Relaxed structures: MgRh6Si4

One point defect at a time was put into MgRh6Si4: Si vacancy (9-fold site); Rh vacancy (4-fold site). The perfect cell has 33 atoms. Its lattice was held, and the atoms relaxed.

MgRh6Si4 (P-6m2), relaxed in r2SCAN+D3(BJ):
{"group": "P-6m2", "cell": {"a": 6.963, "c": 3.625}, "sites": [["Mg", "1a", 0, 0, 0], ["Rh", "3j", 0.5337, 0.0675, 0], ["Rh", "3k", 0.1927, 0.3855, 0.5], ["Si", "1c", "1/3", "2/3", 0], ["Si", "3k", 0.3979, 0.199, 0.5]]}

A neutral Si vacancy (9-fold site) in MgRh6Si4 (P-6m2), 33-atom cell, relaxed in r2SCAN:
{"group": "R32", "cell": {"a": 12.112, "c": 10.926}, "sites": [["Mg", "9e", 0, 0.6616, 0.5], ["Rh", "9d", 0, 0.8617, 0], ["Rh", "9e", 0, 0.2044, 0.5], ["Rh", "18f", 0.0003, 0.8605, 0.3432], ["Rh", "18f", 0.0024, 0.1995, 0.8319], ["Si", "6c", 0, 0, 0.1749], ["Si", "9d", 0, 0.4698, 0], ["Si", "18f", 0.0004, 0.4686, 0.6687]]}

A neutral Si vacancy (9-fold site) in MgRh6Si4 (P-6m2), 33-atom cell, relaxed in PBEsol:
{"group": "R32", "cell": {"a": 12.082, "c": 10.884}, "sites": [["Mg", "9d", 0, 0.6604, 0], ["Rh", "9d", 0, 0.2055, 0], ["Rh", "9e", 0, 0.8624, 0.5], ["Rh", "18f", 0.0002, 0.8616, 0.846], ["Rh", "18f", 0.0029, 0.1995, 0.3313], ["Si", "6c", 0, 0, 0.3239], ["Si", "9e", 0, 0.4706, 0.5], ["Si", "18f", 0.0008, 0.469, 0.169]]}

A neutral Si vacancy (9-fold site) in MgRh6Si4 (P-6m2), 33-atom cell, relaxed in r2SCAN+D3(BJ):
{"group": "R32", "cell": {"a": 12.06, "c": 10.874}, "sites": [["Mg", "9e", 0, 0.6612, 0.5], ["Rh", "9d", 0, 0.8616, 0], ["Rh", "9e", 0, 0.2044, 0.5], ["Rh", "18f", 0.0002, 0.8606, 0.344], ["Rh", "18f", 0.0025, 0.1994, 0.8317], ["Si", "6c", 0, 0, 0.1753], ["Si", "9d", 0, 0.4701, 0], ["Si", "18f", 0.0005, 0.4687, 0.6688]]}

A neutral Rh vacancy (4-fold site) in MgRh6Si4 (P-6m2), 33-atom cell, relaxed in r2SCAN:
32
Lattice="-6.9928 0 -3.6421 3.4964 6.056 -3.6421 3.4964 -6.056 -3.6421" pbc="T T T"
Rh -1.38 -3.22 -7.271
Si -3.497 -2.017 -7.255
Mg 0.031 -0.018 -7.284
Rh 3.517 0.403 -7.275
Rh 2.098 2.805 -7.297
Rh -2.114 2.878 -7.318
Mg -3.504 6.027 -7.264
Si -1.4 -4.853 -5.472
Si 1.403 -4.847 -5.463
Rh -3.493 -3.695 -5.468
Si 0.006 -2.417 -5.454
Rh -2.043 -1.184 -5.459
Rh 2.021 -1.182 -5.458
Si -2.083 1.194 -5.488
Si 2.067 1.187 -5.463
Si -4.849 1.283 -5.455
Rh -0.014 2.345 -5.5
Si 3.457 3.558 -5.471
Si -3.491 3.672 -5.463
Rh -1.462 4.897 -5.468
Rh 1.517 4.907 -5.502
Rh 3.501 -3.767 -5.424
Rh 4.955 -1.161 -5.427
Si 4.917 1.206 -5.438
Si -3.498 -2.019 -3.672
Mg 0.022 0.021 -3.662
Rh -3.535 0.391 -3.678
Rh -2.087 2.809 -3.651
Rh 1.391 -3.19 -3.606
Rh 3.443 0.392 -3.608
Rh 2.075 2.839 -3.642
Si 0.001 4.037 -3.642

A neutral Rh vacancy (4-fold site) in MgRh6Si4 (P-6m2), 33-atom cell, relaxed in PBEsol:
32
Lattice="-6.9756 0 -3.628 3.4878 6.0411 -3.628 3.4878 -6.0411 -3.628" pbc="T T T"
Mg -0.017 -0.021 -10.859
Mg 0.03 -0.017 -7.256
Rh 2.098 2.804 -7.266
Rh -2.108 2.867 -7.285
Rh -1.379 -3.218 -7.246
Si -3.494 -2.012 -7.221
Rh 3.507 0.403 -7.246
Si -2.075 1.192 -5.468
Rh -0.011 2.344 -5.479
Rh 1.509 4.894 -5.478
Si -1.398 -4.841 -5.448
Si 1.399 -4.835 -5.442
Rh 3.492 -3.754 -5.406
Rh -3.483 -3.687 -5.443
Si 0.006 -2.409 -5.436
Rh -2.037 -1.181 -5.441
Rh 2.021 -1.181 -5.437
Rh 4.94 -1.163 -5.405
Si 2.064 1.186 -5.443
Si 4.906 1.201 -5.416
Si -4.848 1.258 -5.435
Si 3.462 3.569 -5.449
Si -3.483 3.661 -5.441
Rh -1.454 4.882 -5.446
Si -3.492 -2.009 -3.663
Mg 0.01 0.026 -3.653
Rh -3.52 0.392 -3.661
Rh 1.389 -3.189 -3.594
Rh 3.438 0.392 -3.598
Rh -2.083 2.803 -3.638
Rh 2.075 2.829 -3.628
Si 0.004 4.025 -3.628

A neutral Rh vacancy (4-fold site) in MgRh6Si4 (P-6m2), 33-atom cell, relaxed in r2SCAN+D3(BJ):
32
Lattice="-6.9626 0 -3.6248 3.4813 6.0298 -3.6248 3.4813 -6.0298 -3.6248" pbc="T T T"
Rh 2.09 2.796 -7.26
Rh -2.105 2.869 -7.284
Rh -1.377 -3.208 -7.239
Si -3.485 -2.007 -7.217
Mg 0.03 -0.017 -7.25
Rh 3.503 0.403 -7.241
Mg -3.482 5.996 -7.232
Si -2.074 1.19 -5.462
Rh -0.014 2.332 -5.475
Rh 1.513 4.889 -5.477
Si -1.394 -4.831 -5.445
Si 1.396 -4.826 -5.437
Rh 3.485 -3.754 -5.398
Rh -3.478 -3.684 -5.441
Si 0.006 -2.407 -5.43
Rh -2.03 -1.176 -5.434
Rh 2.01 -1.174 -5.435
Rh 4.936 -1.154 -5.399
Si 2.06 1.185 -5.438
Si 4.895 1.201 -5.412
Si -4.836 1.264 -5.43
Si 3.45 3.556 -5.445
Si -3.478 3.653 -5.437
Rh -1.459 4.876 -5.439
Si -3.485 -2.008 -3.658
Rh -3.523 0.386 -3.662
Rh 1.385 -3.172 -3.587
Mg 0.029 0.018 -3.642
Rh 3.425 0.389 -3.59
Rh -2.078 2.795 -3.633
Rh 2.066 2.827 -3.625
Si 0.002 4.019 -3.625
